Relaxed surfaces of CsNi3In4 (R-3m)

Miller indices refer to the conventional cell with roughly a = 5.2 Å, c = 49.2 Å. A slab's termination, or an adsorbate's site, needn't be the most stable one. Unless it was free, the lattice is the bulk crystal's, which may come from another functional.

A (0001) slab (2 Cs, 8 In and 6 Ni atoms), relaxed in r2SCAN+rVV10:
16
Lattice="5.213 0 0 -2.6065 4.5146 0 0 0 29.6651" pbc="T T F"
Cs 0 0 8.03
In 2.606 1.505 10.513
In 0 3.01 10.513
In 0 0 12.63
Ni 2.606 0 12.692
Ni -1.303 2.257 12.692
Ni 1.303 2.257 12.692
In 2.606 1.505 14.833
In 0 3.01 14.833
In 0 0 17.035
Ni 2.606 0 16.973
Ni -1.303 2.257 16.973
Ni 1.303 2.257 16.973
In 2.606 1.505 19.152
In 0 3.01 19.152
Cs 0 0 21.635

A (01-15) slab (10 Cs, 40 In and 30 Ni atoms), relaxed in r2SCAN+rVV10:
80
Lattice="5.213 0 0 2.6065 17.3739 0 0 0 37.7554" pbc="T T F"
In 2.606 7.355 8.419
In 5.213 6.569 9.468
Cs 2.606 3.748 9.555
In 5.213 13.196 9.623
Cs 5.213 16.715 9.665
Ni 2.606 13.47 9.866
In 2.606 10.963 10.039
Ni 3.907 8.765 10.075
Ni 6.519 8.765 10.075
In 5.213 10.404 11.544
Ni 3.884 12.616 11.798
Ni 6.541 12.616 11.798
Ni 5.213 7.791 11.932
In 2.606 15.017 11.873
In 2.606 7.676 11.972
In 5.213 5.172 12.173
In 5.213 14.315 13.271
Cs 5.213 1.562 13.547
In 2.606 4.501 13.55
In 2.606 11.664 13.845
Ni 5.213 11.652 13.805
Ni 1.272 6.748 13.941
Ni 3.941 6.748 13.941
In 5.213 9.034 14.227
In 2.606 8.338 15.546
Cs 2.606 15.64 15.599
Ni 3.909 10.613 15.834
Ni 6.517 10.613 15.834
In 5.213 5.646 15.908
Ni 2.606 5.729 15.92
In 5.213 12.927 16.073
In 2.606 3.098 16.201
In 5.213 2.419 17.547
In 2.606 12.222 17.467
Ni 2.606 9.589 17.844
Ni 1.314 4.688 17.92
Ni 3.899 4.688 17.92
In 5.213 9.641 17.864
Cs 5.213 17.03 17.945
In 2.606 6.968 18.22
In 5.213 6.273 19.535
Ni 1.292 8.553 19.835
Ni 3.921 8.553 19.835
Cs 5.213 13.585 19.81
In 2.606 3.6 19.891
Ni 5.213 3.652 19.912
In 2.606 10.822 20.208
In 5.213 1.019 20.288
In 5.213 10.143 21.554
In 2.606 0.314 21.683
Ni 5.213 7.512 21.836
In 2.606 7.595 21.847
Ni 1.303 2.627 21.922
Ni 3.91 2.627 21.922
In 5.213 4.903 22.21
Cs 2.606 14.975 22.156
In 2.606 4.207 23.529
Ni 1.334 6.493 23.814
Ni 3.879 6.493 23.814
In 5.213 1.576 23.91
Ni 2.606 1.589 23.951
In 5.213 8.74 24.206
Cs 2.606 11.678 24.208
In 5.213 16.3 24.485
In 2.606 8.069 25.582
Ni 2.606 5.45 25.823
In 5.213 5.565 25.783
In 2.606 15.597 25.883
Ni 1.278 0.625 25.958
Ni 3.935 0.625 25.958
In 2.606 2.837 26.211
In 5.213 2.278 27.717
Ni 1.301 4.476 27.68
Ni 3.912 4.476 27.68
Ni 2.606 17.145 27.889
In 2.606 0.045 28.132
Cs 5.213 13.9 28.091
Cs 5.213 9.493 28.201
In 2.606 6.672 28.287
In 5.213 5.886 29.337

A (10-17) slab (12 Cs, 48 In and 36 Ni atoms), relaxed in r2SCAN+rVV10:
96
Lattice="5.213 0 0 -2.6065 18.8733 0 0 0 41.1856" pbc="T T F"
In 2.607 10.338 8.583
Cs 2.607 14.132 9.161
In 0 11.228 9.488
Ni 1.299 9.106 10.376
Ni 3.915 9.106 10.376
In 0.001 4.644 10.602
In 2.607 6.932 10.674
Cs 0 1.147 10.947
Ni 2.607 4.415 10.876
In 0.001 12.965 11.956
In 0.001 7.683 12.076
Ni 0.001 10.327 12.084
In 2.607 10.443 12.102
Ni 1.342 5.533 12.653
Ni 3.872 5.533 12.653
Cs 0.001 16.738 13.004
In 2.607 3.1 13.053
In 2.607 13.814 13.199
Ni -1.276 11.643 13.919
Ni 1.277 11.643 13.919
In 0.001 4.087 14.334
Ni 0.001 6.788 14.503
In 2.607 6.776 14.546
In 0 9.429 14.534
In 2.607 15.537 15.629
In 2.607 10.298 15.747
Ni 2.607 12.917 15.729
In 0 12.996 15.712
Cs 0.001 0.362 16.229
Ni 1.304 8.104 16.364
Ni 3.911 8.104 16.364
Cs 2.607 3.115 16.823
In 0.001 16.416 16.842
In 0.001 5.852 16.931
Ni -1.316 14.239 17.556
Ni 1.316 14.239 17.556
In 2.607 6.759 18.216
In 0 9.361 18.241
Ni 2.607 9.406 18.22
In 2.607 12.041 18.193
In 0 18.237 19.206
Ni 0 15.58 19.348
In 2.606 15.645 19.317
In 0 12.936 19.386
Ni -1.29 10.732 20.037
Ni 1.291 10.732 20.037
In 0 0.241 20.431
Cs 2.607 3.005 20.473
Cs 0 5.789 20.712
In 2.607 8.553 20.755
Ni -1.291 16.935 21.149
Ni 1.29 16.935 21.149
Ni 0 12.088 21.837
In 0 14.731 21.799
In 2.606 12.023 21.869
In 0 9.43 21.98
In 0 18.307 22.945
In -0.001 2.036 22.969
In 2.606 15.627 22.993
Ni 2.606 18.261 22.965
Ni -1.316 13.428 23.629
Ni 1.316 13.428 23.629
In 2.606 2.942 24.255
In -0.001 11.251 24.343
Cs -0.001 5.679 24.363
Ni 1.303 0.691 24.821
Ni 3.909 0.691 24.821
Cs 2.606 8.432 24.956
In 2.606 17.369 25.439
In 0 14.671 25.474
Ni 2.606 14.751 25.456
In 2.606 12.13 25.556
In -0.001 2.018 26.64
Ni 2.606 2.006 26.683
In 0 18.239 26.652
In 2.606 4.708 26.852
Ni -1.277 16.024 27.266
Ni 1.276 16.024 27.266
In 2.606 13.854 27.987
In -0.001 5.695 28.133
Cs -0.001 10.929 28.181
Ni 1.265 3.261 28.532
Ni 3.947 3.261 28.532
In 2.606 1.111 29.11
In 2.606 17.225 29.084
Ni -0.001 17.34 29.102
In -0.001 14.703 29.23
Cs 2.606 7.647 30.239
Ni -0.001 4.379 30.31
In 0 1.862 30.511
In 2.606 4.15 30.584
Ni -1.299 18.562 30.81
Ni 1.298 18.562 30.81
In 0 16.439 31.698
Cs 2.606 13.536 32.025
In 2.606 17.33 32.603

A (01-18) slab (12 Cs, 48 In and 36 Ni atoms), relaxed in r2SCAN+rVV10:
96
Lattice="5.213 0 0 0 19.7528 0 0 0 40.7352" pbc="T T F"
In 0 1.87 8.543
Cs 0 17.805 8.937
In 2.606 0.924 9.402
Ni 1.309 2.987 10.407
Ni 3.904 2.987 10.407
In 0 5.14 10.816
In 2.606 7.405 10.842
Ni 0 7.632 11.135
Cs 2.606 10.86 11.484
In 2.606 18.821 11.777
In 0 1.567 12.063
Ni 2.606 1.684 12.055
In 2.606 4.312 12.183
Cs 2.606 15.093 12.607
Ni 1.276 6.432 12.867
Ni 3.936 6.432 12.867
In 0 17.912 12.986
In 0 8.773 13.403
Ni 1.334 0.279 13.818
Ni 3.879 0.279 13.818
In 2.606 2.458 14.552
In 2.606 7.814 14.642
In 0 5.103 14.696
Ni 2.606 5.099 14.652
In 0 16.026 15.326
In 2.606 18.58 15.535
Ni 0 18.65 15.554
In 0 1.519 15.708
Cs 0 12.214 15.848
Ni 1.301 3.684 16.445
Ni 3.912 3.684 16.445
In 2.606 15.091 16.488
In 2.606 5.896 17.132
Cs 0 8.632 17.195
Ni 1.293 17.237 17.309
Ni 3.92 17.237 17.309
In 0 19.4 18.055
Ni 0 2.281 18.219
In 2.606 2.327 18.248
In 0 4.935 18.372
In 2.606 13.171 18.78
In 0 15.751 19.002
Ni 2.606 15.814 19.035
In 2.606 18.45 19.206
Cs 2.606 9.451 19.793
Ni 1.311 0.861 19.963
Ni 3.902 0.861 19.963
In 0 12.223 19.952
In 0 3.011 20.783
Ni 1.311 14.373 20.772
Ni 3.902 14.373 20.772
Cs 2.606 5.782 20.942
In 2.606 16.537 21.529
In 0 19.235 21.733
Ni 2.606 19.172 21.7
In 2.606 2.062 21.955
In 0 10.299 22.363
In 2.606 12.906 22.487
Ni 0 12.953 22.516
In 0 15.586 22.68
Ni 1.293 17.749 23.426
Ni 3.92 17.749 23.426
Cs 0 6.601 23.54
In 2.606 9.337 23.603
In 2.606 0.143 24.247
Ni 1.301 11.55 24.29
Ni 3.912 11.55 24.29
Cs 0 3.02 24.888
In 0 13.714 25.027
Ni 0 16.337 25.181
In 2.606 16.407 25.2
In 0 18.96 25.409
In 0 10.131 26.039
In 2.606 7.42 26.094
Ni 2.606 10.134 26.083
In 2.606 12.776 26.183
Ni 1.334 14.955 26.917
Ni 3.879 14.955 26.917
In 0 6.46 27.332
In 0 17.075 27.749
Ni 1.276 8.802 27.868
Ni 3.936 8.802 27.868
Cs 2.606 0.141 28.129
In 2.606 10.921 28.552
Ni 2.606 13.55 28.681
In 0 13.666 28.672
In 2.606 16.166 28.958
Cs 2.606 4.373 29.252
Ni 0 7.602 29.6
In 2.606 7.828 29.894
In 0 10.094 29.919
Ni 1.309 12.246 30.328
Ni 3.904 12.246 30.328
In 2.606 14.309 31.333
Cs 0 17.182 31.798
In 0 13.364 32.192
